Relaxed crystal structures

Rb2Ni(SO4)2·6H2O (P21/c), relaxed in r2SCAN:
{"group": "P2_1/c", "cell": {"a": 6.226, "b": 12.346, "c": 9.075, "beta": 105.97}, "sites": [["Rb", "4e", 0.348, 0.1509, 0.6328], ["Ni", "2a", 0, 0, 0], ["H", "4e", 0.0084, 0.6848, 0.6448], ["H", "4e", 0.0729, 0.5954, 0.7719], ["H", "4e", 0.0852, 0.1257, 0.2427], ["H", "4e", 0.3155, 0.0924, 0.2114], ["H", "4e", 0.3198, 0.6419, 0.5269], ["H", "4e", 0.3384, 0.5566, 0.4052], ["S", "4e", 0.27, 0.6379, 0.0964], ["O", "4e", 0.0251, 0.1101, 0.8316], ["O", "4e", 0.0573, 0.6765, 0.1231], ["O", "4e", 0.1595, 0.1128, 0.1622], ["O", "4e", 0.2246, 0.5713, 0.956], ["O", "4e", 0.2993, 0.5643, 0.5022], ["O", "4e", 0.3945, 0.5707, 0.2285], ["O", "4e", 0.4108, 0.7323, 0.0833]]}

Ni16OS15 (P-6m2), relaxed in r2SCAN:
{"group": "P-6m2", "cell": {"a": 6.864, "c": 10.764}, "sites": [["O", "1a", 0, 0, 0], ["S", "3j", 0.5023, 0.4977, 0], ["S", "1b", 0, 0, 0.5], ["S", "3k", 0.5001, 0.4999, 0.5], ["S", "6n", 0.8356, 0.1644, 0.2482], ["S", "2h", "1/3", "2/3", 0.2441], ["Ni", "6n", 0.1587, 0.8413, 0.1201], ["Ni", "2i", "2/3", "1/3", 0.1263], ["Ni", "6n", 0.1671, 0.8329, 0.3736], ["Ni", "2i", "2/3", "1/3", 0.374]]}

NiS (P63/mmc), relaxed in r2SCAN:
{"group": "P6_3/mmc", "cell": {"a": 3.437, "c": 10.972}, "sites": [["Ni", "4f", "1/3", "2/3", 0.1269], ["S", "2a", 0, 0, 0], ["S", "2d", "1/3", "2/3", 0.75]]}
